Relaxed structures from a DFT study of a free-standing 0.63 nm diameter [10-10] nanowire of MoP (P-6m2); 12 atoms per repeat

They can include metastable forms, forms that only their symmetry keeps from distorting, and reference structures, such as a clean host or a free molecule. Many lattices were held, and may come from another functional.

A wire (6 Mo and 6 P atoms), relaxed in PBEsol:
12
Lattice="5.6048 0 0 0 17.4 0 0 -8.7 15.0688" pbc="T F F"
P 0.784 4.35 5.326
Mo 2.466 2.671 6.15
Mo 2.466 6.029 6.15
P 3.815 4.35 7.085
Mo 0.257 2.952 7.233
Mo 0.257 5.748 7.233
P 4.044 1.336 7.388
P 4.044 7.364 7.388
Mo 2.615 2.983 8.585
Mo 2.615 5.717 8.585
P 0.562 4.35 9.211
P 4.101 4.35 10.077

A wire (6 Mo and 6 P atoms), relaxed in r2SCAN:
12
Lattice="5.6048 0 0 0 17.4 0 0 -8.7 15.0688" pbc="T F F"
P 0.79 4.35 5.318
Mo 2.464 2.635 6.151
Mo 2.464 6.065 6.151
P 3.788 4.35 7.063
Mo 0.243 2.941 7.23
Mo 0.243 5.759 7.23
P 4.05 1.294 7.389
P 4.05 7.406 7.389
Mo 2.632 2.972 8.587
Mo 2.632 5.728 8.587
P 0.55 4.35 9.208
P 4.117 4.35 10.111
